Relaxed point defects in Fe3Al2Si3 (P-1)

Each is one defect in a periodic cell, named by the atoms that it adds and removes. Nearby atoms may have rearranged, and its site needn't be the most stable one. Unless it was free, the lattice is the bulk crystal's, which may come from another functional.

One Fe vacancy (Al24Fe35Si36), relaxed in r2SCAN:
95
Lattice="7.9378 6.2035 -0.0732 -3.6649 8.0657 -6.8074 -15.1539 20.3344 -6.7702" pbc="T T T"
Fe -14.117 30.297 -13.236
Si -15.195 28.354 -12.805
Fe -13.068 28.172 -12.025
Al -14.157 25.7 -11.729
Si -8.444 30.326 -11.281
Si -11.816 24.152 -11.238
Fe -14.106 23.259 -10.769
Fe -9.556 23.277 -10.806
Fe -10.724 29.442 -10.816
Si -7.325 27.304 -10.461
Si -10.699 21.122 -10.408
Si -11.888 27.288 -10.411
Si -8.414 21.518 -10.015
Si -9.604 27.673 -10.016
Si -12.989 21.486 -9.949
Fe -6.2 25.54 -9.665
Fe -9.571 19.365 -9.614
Fe -10.753 25.52 -9.636
Si -11.846 18.47 -9.156
Si -7.262 18.486 -9.217
Si -13.042 24.629 -9.161
Si -8.485 24.649 -9.204
Al -4.935 16.908 -8.726
Al -10.697 23.085 -8.656
Al -6.111 23.085 -8.705
Al -9.497 16.909 -8.641
Al -15.246 23.055 -8.626
Fe -5.979 14.503 -8.424
Fe -7.176 20.644 -8.419
Fe -2.616 20.679 -8.432
Fe -8.375 26.802 -8.42
Fe -11.77 20.604 -8.323
Si -8.323 14.283 -7.557
Si -3.767 14.311 -7.6
Si -9.495 20.443 -7.576
Si -4.948 20.462 -7.614
Si -14.117 20.411 -7.505
Fe -4.981 12.387 -7.204
Al -7.007 16.319 -7.169
Al -2.45 16.342 -7.195
Al 2.109 16.35 -7.201
Fe -10.71 18.506 -7.156
Fe -6.146 18.526 -7.225
Fe -1.584 18.558 -7.242
Al -8.199 22.485 -7.207
Al -3.646 22.505 -7.192
Fe -7.32 24.681 -7.247
Al -12.772 22.43 -7.094
Al -2.692 12.135 -6.489
Al 1.892 12.196 -6.527
Fe -4.729 16.081 -6.453
Fe -0.172 16.1 -6.465
Al -8.415 18.264 -6.458
Al -3.87 18.295 -6.518
Fe -5.912 22.243 -6.457
Fe -3.556 9.929 -6.437
Al -7.244 12.106 -6.433
Fe -9.292 16.054 -6.4
Al -13.023 18.294 -6.391
Si -5.937 14.153 -6.061
Si -1.373 14.166 -6.077
Si 3.314 14.173 -6.066
Si -7.106 20.303 -6.067
Si -2.556 20.322 -6.085
Fe 0.841 13.98 -5.266
Fe -4.886 20.112 -5.258
Fe -8.27 13.93 -5.197
Fe -3.709 13.959 -5.247
Al -4.751 11.489 -4.96
Al -0.202 11.544 -4.992
Al 4.354 11.522 -5.028
Al -5.941 17.668 -4.978
Al -1.394 17.691 -4.999
Si -2.382 9.815 -4.507
Si 2.177 9.993 -4.489
Si -3.595 16.108 -4.473
Si 0.969 16.129 -4.493
Fe -4.695 9.033 -3.969
Fe -0.117 9.084 -4.04
Fe -1.316 15.246 -4.026
Si -1.332 6.929 -3.83
Si -2.466 13.062 -3.668
Si 2.095 13.113 -3.693
Si -3.58 7.307 -3.167
Si 0.954 7.309 -3.199
Si -0.189 13.476 -3.226
Fe -1.337 11.314 -2.851
Fe 3.233 11.358 -2.881
Fe -0.169 5.18 -2.843
Si -2.44 4.273 -2.366
Si 0.939 10.459 -2.407
Al 3.298 8.903 -1.896
Fe 2.229 6.448 -1.617
Si 4.462 6.263 -0.809
Fe 3.254 4.326 -0.422
